Relaxed surfaces of NaN11Mo2Ti6Sc2 (R-3m)

Miller indices refer to the conventional cell with roughly a = 3.0 Å, c = 85.1 Å. A slab's termination, or an adsorbate's site, needn't be the most stable one. Unless it was free, the lattice is the bulk crystal's, which may come from another functional.

A (0001) slab (4 Mo, 22 N, 2 Na, 4 Sc and 12 Ti atoms), relaxed in r2SCAN:
44
Lattice="2.9956 0 0 0 5.1886 0 0 0 43.3739" pbc="T T F"
Na 0 0.011 7.656
N 0 1.728 9.182
N 1.498 4.328 9.151
Mo 0 3.447 10.326
Mo 1.498 0.877 10.373
N 0 1.738 11.692
N 1.498 4.316 11.673
Ti 1.498 2.599 12.992
Ti 0 5.186 12.986
N 1.498 0.864 14.129
N 0 3.462 14.133
Ti 0 1.731 15.352
Ti 1.498 4.324 15.353
N 0 0.001 16.583
N 1.498 2.595 16.584
Sc 1.498 0.865 17.914
Sc 0 3.46 17.915
N 0 1.73 19.259
N 1.498 4.324 19.259
Ti 0 0 20.487
Ti 1.498 2.594 20.488
N 1.498 0.865 21.687
N 0 3.459 21.687
Ti 0 1.729 22.886
Ti 1.498 4.324 22.886
N 0 0 24.115
N 1.498 2.594 24.115
Sc 1.498 0.864 25.46
Sc 0 3.459 25.459
N 0 1.728 26.791
N 1.498 4.323 26.79
Ti 1.498 2.594 28.021
Ti 0 5.187 28.022
N 1.498 0.865 29.245
N 0 3.457 29.241
Ti 0 1.732 30.388
Ti 1.498 4.319 30.382
N 1.498 2.602 31.701
N 0 5.18 31.682
Mo 1.498 0.852 33.001
Mo 0 3.471 33.048
N 0 0.001 34.192
N 1.498 2.59 34.223
Na 0 1.719 35.718

A (0001) slab with O added as an adsorbate (8 Mo, 44 N, 4 Na, 1 O, 8 Sc and 24 Ti atoms), relaxed in r2SCAN with the first 78 atoms held:
89
Lattice="2.9956 5.1886 0 -2.9956 5.1886 0 0 0 43.3739" pbc="T T F"
Na 0 0.011 6.406
Na 0 5.199 6.406
N 0 1.728 7.932
N -1.498 4.328 7.901
N 1.498 4.328 7.901
N 0 6.917 7.932
Mo 0 3.447 9.076
Mo -1.498 6.066 9.123
Mo 1.498 6.066 9.123
Mo 0 8.635 9.076
N 0 1.738 10.442
N -1.498 4.316 10.423
N 1.498 4.316 10.423
N 0 6.927 10.442
Ti -1.498 2.599 11.742
Ti 1.498 2.599 11.742
Ti 0 5.186 11.736
Ti 0 10.375 11.736
N 0 3.462 12.883
N -1.498 6.053 12.879
N 1.498 6.053 12.879
N 0 8.65 12.883
Ti 0 1.731 14.102
Ti -1.498 4.324 14.103
Ti 1.498 4.324 14.103
Ti 0 6.919 14.102
N 0 0.001 15.333
N -1.498 2.595 15.334
N 1.498 2.595 15.334
N 0 5.19 15.333
Sc 0 3.46 16.665
Sc -1.498 6.054 16.664
Sc 1.498 6.054 16.664
Sc 0 8.648 16.665
N 0 1.73 18.009
N -1.498 4.324 18.009
N 1.498 4.324 18.009
N 0 6.918 18.009
Ti 0 0 19.237
Ti -1.498 2.594 19.238
Ti 1.498 2.594 19.238
Ti 0 5.189 19.237
N 0 3.459 20.437
N -1.498 6.053 20.437
N 1.498 6.053 20.437
N 0 8.648 20.437
Ti 0 1.729 21.636
Ti -1.498 4.324 21.636
Ti 1.498 4.324 21.636
Ti 0 6.918 21.636
N 0 0 22.865
N -1.498 2.594 22.865
N 1.498 2.594 22.865
N 0 5.188 22.865
Sc 0 3.459 24.209
Sc -1.498 6.053 24.21
Sc 1.498 6.053 24.21
Sc 0 8.647 24.209
N 0 1.728 25.541
N -1.498 4.323 25.54
N 1.498 4.323 25.54
N 0 6.917 25.541
Ti -1.498 2.594 26.771
Ti 1.498 2.594 26.771
Ti 0 5.187 26.772
Ti 0 10.376 26.772
N 0 3.457 27.991
N -1.498 6.054 27.995
N 1.498 6.054 27.995
N 0 8.645 27.991
Ti 0 1.732 29.138
Ti -1.498 4.319 29.132
Ti 1.498 4.319 29.132
Ti 0 6.92 29.138
N 0 5.18 30.432
N 0 10.368 30.432
N -1.498 2.602 30.451
N 1.498 2.602 30.451
Mo 0 8.648 31.739
Mo 0 3.436 31.769
Mo -1.517 6.064 31.76
Mo 1.517 6.064 31.76
N 0 10.372 32.95
N -1.495 7.784 32.957
N 1.495 7.784 32.957
N 0 5.194 33.051
O 0 5.199 34.346
Na 0 1.72 34.475
Na 0 8.642 34.577

A (0001) slab with O added as an adsorbate (8 Mo, 44 N, 4 Na, 1 O, 8 Sc and 24 Ti atoms), relaxed in r2SCAN with the first 78 atoms held:
89
Lattice="2.9956 5.1886 0 -2.9956 5.1886 0 0 0 43.3739" pbc="T T F"
Na 0 0.011 6.406
Na 0 5.199 6.406
N 0 1.728 7.932
N -1.498 4.328 7.901
N 1.498 4.328 7.901
N 0 6.917 7.932
Mo 0 3.447 9.076
Mo -1.498 6.066 9.123
Mo 1.498 6.066 9.123
Mo 0 8.635 9.076
N 0 1.738 10.442
N -1.498 4.316 10.423
N 1.498 4.316 10.423
N 0 6.927 10.442
Ti -1.498 2.599 11.742
Ti 1.498 2.599 11.742
Ti 0 5.186 11.736
Ti 0 10.375 11.736
N 0 3.462 12.883
N -1.498 6.053 12.879
N 1.498 6.053 12.879
N 0 8.65 12.883
Ti 0 1.731 14.102
Ti -1.498 4.324 14.103
Ti 1.498 4.324 14.103
Ti 0 6.919 14.102
N 0 0.001 15.333
N -1.498 2.595 15.334
N 1.498 2.595 15.334
N 0 5.19 15.333
Sc 0 3.46 16.665
Sc -1.498 6.054 16.664
Sc 1.498 6.054 16.664
Sc 0 8.648 16.665
N 0 1.73 18.009
N -1.498 4.324 18.009
N 1.498 4.324 18.009
N 0 6.918 18.009
Ti 0 0 19.237
Ti -1.498 2.594 19.238
Ti 1.498 2.594 19.238
Ti 0 5.189 19.237
N 0 3.459 20.437
N -1.498 6.053 20.437
N 1.498 6.053 20.437
N 0 8.648 20.437
Ti 0 1.729 21.636
Ti -1.498 4.324 21.636
Ti 1.498 4.324 21.636
Ti 0 6.918 21.636
N 0 0 22.865
N -1.498 2.594 22.865
N 1.498 2.594 22.865
N 0 5.188 22.865
Sc 0 3.459 24.209
Sc -1.498 6.053 24.21
Sc 1.498 6.053 24.21
Sc 0 8.647 24.209
N 0 1.728 25.541
N -1.498 4.323 25.54
N 1.498 4.323 25.54
N 0 6.917 25.541
Ti -1.498 2.594 26.771
Ti 1.498 2.594 26.771
Ti 0 5.187 26.772
Ti 0 10.376 26.772
N 0 3.457 27.991
N -1.498 6.054 27.995
N 1.498 6.054 27.995
N 0 8.645 27.991
Ti 0 1.732 29.138
Ti -1.498 4.319 29.132
Ti 1.498 4.319 29.132
Ti 0 6.92 29.138
N 0 5.18 30.432
N 0 10.368 30.432
N -1.498 2.602 30.451
N 1.498 2.602 30.451
Mo -1.523 6.059 31.747
Mo 1.523 6.059 31.747
Mo 0 3.439 31.785
Mo 0 8.653 31.758
N 0 10.345 32.932
N -1.474 2.586 32.959
N 1.474 2.586 32.959
N 0 5.24 33.046
O 0 5.345 34.354
Na 0 1.574 34.479
Na 0 7.743 34.63

A (0001) slab (8 Mo, 44 N, 4 Na, 8 Sc and 24 Ti atoms), relaxed in r2SCAN with the first 78 atoms held:
88
Lattice="2.9956 5.1886 0 -2.9956 5.1886 0 0 0 43.3739" pbc="T T F"
Na 0 0.011 6.406
Na 0 5.199 6.406
N 0 1.728 7.932
N -1.498 4.328 7.901
N 1.498 4.328 7.901
N 0 6.917 7.932
Mo 0 3.447 9.076
Mo -1.498 6.066 9.123
Mo 1.498 6.066 9.123
Mo 0 8.635 9.076
N 0 1.738 10.442
N -1.498 4.316 10.423
N 1.498 4.316 10.423
N 0 6.927 10.442
Ti -1.498 2.599 11.742
Ti 1.498 2.599 11.742
Ti 0 5.186 11.736
Ti 0 10.375 11.736
N 0 3.462 12.883
N -1.498 6.053 12.879
N 1.498 6.053 12.879
N 0 8.65 12.883
Ti 0 1.731 14.102
Ti -1.498 4.324 14.103
Ti 1.498 4.324 14.103
Ti 0 6.919 14.102
N 0 0.001 15.333
N -1.498 2.595 15.334
N 1.498 2.595 15.334
N 0 5.19 15.333
Sc 0 3.46 16.665
Sc -1.498 6.054 16.664
Sc 1.498 6.054 16.664
Sc 0 8.648 16.665
N 0 1.73 18.009
N -1.498 4.324 18.009
N 1.498 4.324 18.009
N 0 6.918 18.009
Ti 0 0 19.237
Ti -1.498 2.594 19.238
Ti 1.498 2.594 19.238
Ti 0 5.189 19.237
N 0 3.459 20.437
N -1.498 6.053 20.437
N 1.498 6.053 20.437
N 0 8.648 20.437
Ti 0 1.729 21.636
Ti -1.498 4.324 21.636
Ti 1.498 4.324 21.636
Ti 0 6.918 21.636
N 0 0 22.865
N -1.498 2.594 22.865
N 1.498 2.594 22.865
N 0 5.188 22.865
Sc 0 3.459 24.209
Sc -1.498 6.053 24.21
Sc 1.498 6.053 24.21
Sc 0 8.647 24.209
N 0 1.728 25.541
N -1.498 4.323 25.54
N 1.498 4.323 25.54
N 0 6.917 25.541
Ti -1.498 2.594 26.771
Ti 1.498 2.594 26.771
Ti 0 5.187 26.772
Ti 0 10.376 26.772
N 0 3.457 27.991
N -1.498 6.054 27.995
N 1.498 6.054 27.995
N 0 8.645 27.991
Ti 0 1.732 29.138
Ti -1.498 4.319 29.132
Ti 1.498 4.319 29.132
Ti 0 6.92 29.138
N 0 5.18 30.432
N 0 10.368 30.432
N -1.498 2.602 30.451
N 1.498 2.602 30.451
Mo 0 3.473 31.789
Mo -1.485 6.043 31.777
Mo 1.485 6.043 31.777
Mo 0 8.647 31.758
N 0 5.188 32.939
N -1.489 7.786 32.968
N 1.489 7.786 32.968
N 0 10.36 32.96
Na 0 1.716 34.471
Na 0 8.632 34.596
